Relaxed crystal structures

ErPdSn (P-62m), relaxed in r2SCAN:
{"group": "P-62m", "cell": {"a": 7.447, "c": 3.976}, "sites": [["Er", "3f", 0.4071, 0, 0], ["Pd", "1a", 0, 0, 0], ["Pd", "2d", "1/3", "2/3", 0.5], ["Sn", "3g", 0.7413, 0, 0.5]]}

BaRhSn (P21/c), relaxed in r2SCAN:
{"group": "P2_1/c", "cell": {"a": 6.764, "b": 7.179, "c": 8.655, "beta": 123.12}, "sites": [["Ba", "4e", 0.203, 0.1393, 0.416], ["Rh", "4e", 0.3782, 0.6124, 0.3299], ["Sn", "4e", 0.2972, 0.6343, 0.5913]]}

BaRhSn (Pnma), relaxed in r2SCAN:
{"group": "Pnma", "cell": {"a": 8.307, "b": 5.043, "c": 7.379}, "sites": [["Ba", "4c", 0.032, 0.25, 0.6684], ["Rh", "4c", 0.3565, 0.25, 0.4212], ["Sn", "4c", 0.1765, 0.25, 0.1094]]}

NdZnSn (P63/mmc), relaxed in r2SCAN:
{"group": "P6_3/mmc", "cell": {"a": 4.529, "c": 16.767}, "sites": [["Nd", "2a", 0, 0, 0], ["Nd", "2b", 0, 0, 0.25], ["Zn", "4f", "1/3", "2/3", 0.1582], ["Sn", "4f", "1/3", "2/3", 0.6162]]}

ZrSnSb (P4/nmm), relaxed in r2SCAN:
{"group": "P4/nmm", "origin": 2, "cell": {"a": 4.034, "c": 8.867}, "sites": [["Zr", "2c", 0.25, 0.25, 0.2672], ["Sn", "2a", 0.75, 0.25, 0], ["Sb", "2c", 0.25, 0.25, 0.6163]]}
